Relaxed point defects in WN2Be (R3m)

Each is one defect in a periodic cell, named by the atoms that it adds and removes. Nearby atoms may have rearranged, and its site needn't be the most stable one. Unless it was free, the lattice is the bulk crystal's, which may come from another functional.

One interstitial H atom (Be13HN26W13), relaxed in r2SCAN with the lattice free:
53
Lattice="-4.2777 -4.1162 5.0709 -5.7036 1.6465 -5.0709 1.4259 -5.7627 -5.0709" pbc="T T T"
Be -5.419 -5.104 -7.309
Be -2.8 -4.943 -7.273
Be -4.274 -2.467 -7.281
N -5.68 -6.599 -6.5
N -4.258 -4.13 -6.496
N -1.424 -4.126 -6.486
N -5.701 -1.628 -6.5
W -7.124 -5.774 -5.087
W -4.268 -5.772 -5.061
W -1.422 -5.766 -5.05
W -5.694 -3.292 -5.087
W -2.852 -3.298 -5.072
W -4.274 -0.82 -5.079
N -7.126 -4.12 -3.85
N -8.55 -6.587 -3.832
N -5.701 -6.595 -3.832
N -2.852 -6.6 -3.81
N 0.015 -6.587 -3.81
N -4.277 -4.12 -3.832
N -1.429 -4.111 -3.81
N -5.694 -1.648 -3.832
N -2.851 -1.647 -3.83
N -4.269 0.821 -3.83
H -1.422 -5.766 -2.41
Be -3.127 -6.752 -2.238
Be -5.753 -6.587 -2.206
Be -7.126 -4.12 -2.221
Be -4.279 -4.123 -2.21
Be -1.423 -3.796 -2.238
Be -5.675 -1.698 -2.206
Be -2.872 -1.609 -2.202
N -2.865 -8.244 -1.425
N -7.133 -5.766 -1.431
N -4.292 -5.778 -1.429
N -1.422 -5.766 -1.375
N -8.547 -3.29 -1.431
N -5.696 -3.303 -1.431
N -2.847 -3.278 -1.425
N -4.267 -0.825 -1.416
N -1.427 -0.822 -1.416
W -4.282 -7.415 0.01
W -5.705 -4.947 -0.008
W -2.855 -4.94 -0.016
W -9.977 -2.469 -0.001
W -7.12 -2.476 -0.008
W -4.27 -2.476 -0.001
W -1.42 -2.465 0.01
N -4.278 -5.762 1.239
N -5.701 -3.301 1.241
N -2.846 -3.299 1.239
Be -4.245 -5.721 2.865
Be -5.724 -3.338 2.869
Be -2.842 -3.299 2.861
